Relaxed point defects in LaTaO4 (Cmc21)

Each is one defect in a periodic cell, named by the atoms that it adds and removes. Nearby atoms may have rearranged, and its site needn't be the most stable one. Unless it was free, the lattice is the bulk crystal's, which may come from another functional.

Ca in place of one La atom (CaLa9O40Ta10, charge +1), loosely relaxed in r2SCAN:
60
Lattice="-1.9762 -7.3533 -5.6494 1.9762 -7.3533 5.6494 -7.9049 0 5.6494" pbc="T T T"
O -3.839 -7.738 -3.546
La -2.001 -9.719 -2.809
Ta -3.927 -6.007 -2.622
O -1.979 -6.096 -2.185
O -3.945 -9.764 -1.233
O -7.707 -6.967 -0.714
O -4.193 -6.904 -0.685
La -1.98 -4.75 -0.068
O -0.059 -10.311 0.033
La -6.012 -4.872 0.037
O 0.02 -1.248 0.129
Ta -3.939 -8.541 0.241
Ta -7.852 -8.594 0.298
O -1.961 -8.378 0.272
Ta 0.014 -8.31 0.34
O -5.911 -8.679 0.598
O -3.854 -10.279 1.413
O -8.145 -4.994 1.414
O -5.981 -2.97 1.446
O -1.909 -2.861 1.413
O -0.023 -5.134 1.454
O -3.869 -4.927 1.54
O -1.744 -12.203 1.557
O -0.149 -8.013 2.25
O -8.1 -7.801 2.175
O -3.837 -7.841 2.188
La -5.9 -10.019 2.736
La -3.953 -2.59 2.773
O -5.953 -6.011 2.926
O -3.923 -13.324 3.007
La -2.109 -9.75 2.986
Ta -3.949 -6.103 3.044
Ta -7.942 -5.988 2.959
Ta -0.001 -6.069 3.077
O -1.964 -6.139 3.312
O -7.876 -4.353 4.12
O 0.091 -4.434 4.09
O -6.024 -11.887 4.164
O -2.03 -11.747 4.248
O -3.904 -4.489 4.23
O -4.08 -9.82 4.429
O -0.02 -9.77 4.361
O -7.837 -9.587 4.373
O -5.801 -2.438 4.427
O -4.194 -6.997 4.929
O -7.649 -6.802 4.939
O -0.029 -6.842 5.04
Ca -7.918 -12.627 5.528
La -5.922 -4.817 5.571
La -1.858 -4.787 5.651
O -2.008 -8.66 5.932
Ta -4.014 -8.628 5.939
Ta -0.013 -8.569 5.877
O -5.97 -8.59 6.354
O -3.984 -4.962 7.14
O -6.014 -2.937 7.086
O -3.799 -7.896 7.847
La -5.793 -9.533 8.73
Ta -3.927 -6.11 8.669
O -5.932 -6.394 8.817

Ca in place of one La atom (CaLa9O40Ta10, charge +3), loosely relaxed in r2SCAN:
60
Lattice="-1.9762 -7.3533 -5.6494 1.9762 -7.3533 5.6494 -7.9049 0 5.6494" pbc="T T T"
O -3.961 -7.768 -3.548
La -1.916 -10.051 -2.549
Ta -3.968 -6.14 -2.537
O -1.967 -6.235 -2.146
O -3.958 -4.501 -1.287
O -4.002 -9.879 -1.242
O -7.66 -6.682 -0.812
O -4.061 -6.992 -0.632
La -5.892 -4.959 0.027
Ca -0.206 -13.054 0.072
O 0.016 -0.982 0.077
Ta -3.883 -8.692 0.239
Ta -7.846 -8.395 0.241
Ta 0.071 -8.404 0.227
La -2.041 -4.903 0.17
O -1.874 -8.868 0.255
Ta -1.95 -1.363 0.259
O -5.899 -8.571 0.537
O -3.951 -10.355 1.424
O -7.998 -9.858 1.496
O -1.772 -2.954 1.487
O -7.987 -6.858 1.591
O -4.086 -5.015 1.622
O -1.766 -12.27 1.677
O 0.273 -4.841 1.759
O -0.075 -8.087 2.174
O -3.79 -7.942 2.173
La -5.841 -9.624 2.782
La -3.927 -2.692 2.802
La -2.003 -9.992 2.876
O -1.937 -6.04 2.875
O -3.984 -13.223 3.047
Ta -3.961 -6.248 3.146
Ta -0.028 -6.166 3.092
O -5.876 -6.502 3.426
Ta -7.939 -6.387 3.419
O -7.722 -4.514 3.771
O -7.875 -8.479 3.886
O -6.606 -11.57 4.097
O -3.959 -4.597 4.292
O -4 -9.952 4.379
O 0.086 -9.922 4.411
O 0.056 -4.667 4.355
O -5.838 -2.281 4.401
O -3.544 -7.112 4.934
O -0.324 -7.055 4.974
O -6.469 -11.256 5.543
O -7.943 -6.528 5.485
La -5.969 -4.563 5.633
La -1.961 -4.971 5.792
Ta -3.886 -8.775 5.877
O -7.687 -10.566 5.982
O -5.9 -8.524 6.023
O -1.948 -9.043 6.108
O -4.116 -10.347 7.114
O -4.179 -4.859 7.273
O -3.822 -7.826 7.741
Ta -4.026 -6.193 8.625
La -5.834 -9.458 8.665
O -5.949 -6.611 8.945

Ca in place of one La atom (CaLa9O40Ta10, charge +2, atomic moments summing to 0.9 μB), loosely relaxed in r2SCAN:
60
Lattice="-1.9762 -7.3533 -5.6494 1.9762 -7.3533 5.6494 -7.9049 0 5.6494" pbc="T T T"
O -3.72 -7.685 -3.572
La -2.017 -9.595 -2.688
Ta -3.9 -5.968 -2.672
O -1.963 -6.05 -2.146
O -4.038 -9.777 -1.252
O -7.558 -6.944 -0.763
O -4.18 -6.935 -0.737
Ca -0.158 -12.201 -0.397
La -2.006 -4.635 -0.058
La -5.913 -4.878 -0.012
Ta -4.003 -8.564 0.227
O -1.948 -8.58 0.244
Ta 0.035 -8.454 0.196
Ta -7.879 -8.54 0.26
O -5.935 -8.679 0.632
O -0.037 -5.303 1.323
O -3.892 -10.299 1.404
O -8.451 -4.895 1.369
O -1.855 -2.802 1.435
O -1.704 -12.126 1.524
O -8.052 -10.185 1.48
O -3.866 -4.909 1.531
O -8.2 -7.627 2.042
O -3.863 -7.855 2.149
O -0.124 -8.112 2.172
O -6.004 -5.99 2.749
La -5.92 -9.98 2.793
La -3.965 -2.621 2.757
O -3.899 -13.33 2.862
La -2.098 -9.754 2.893
Ta -5.884 -13.453 3.016
Ta -3.952 -6.131 3.026
Ta -0.04 -6.144 2.989
Ta -7.904 -6.047 3.126
O -2.007 -6.219 3.237
O -0.048 -4.44 3.951
O -7.847 -4.342 4.067
O -5.964 -11.876 4.187
O -2.051 -11.752 4.227
O -3.932 -4.535 4.223
O -4.01 -9.824 4.402
O -0.069 -9.754 4.397
O -5.781 -2.445 4.443
O -7.874 -9.787 4.519
O -7.576 -6.911 4.837
O -4.282 -7.038 4.875
O -0.112 -6.819 4.989
La -5.902 -4.7 5.639
O -7.883 -1.177 5.633
La -1.912 -4.805 5.654
Ta -3.99 -8.659 5.918
Ta 0.006 -8.512 5.879
O -2.013 -8.619 6.048
O -5.996 -8.734 6.277
O -4.036 -10.338 7.073
O -7.075 -11.052 7.189
O -4.023 -4.916 7.155
O -3.917 -7.865 7.826
La -5.819 -9.385 8.773
O -5.955 -6.316 8.86
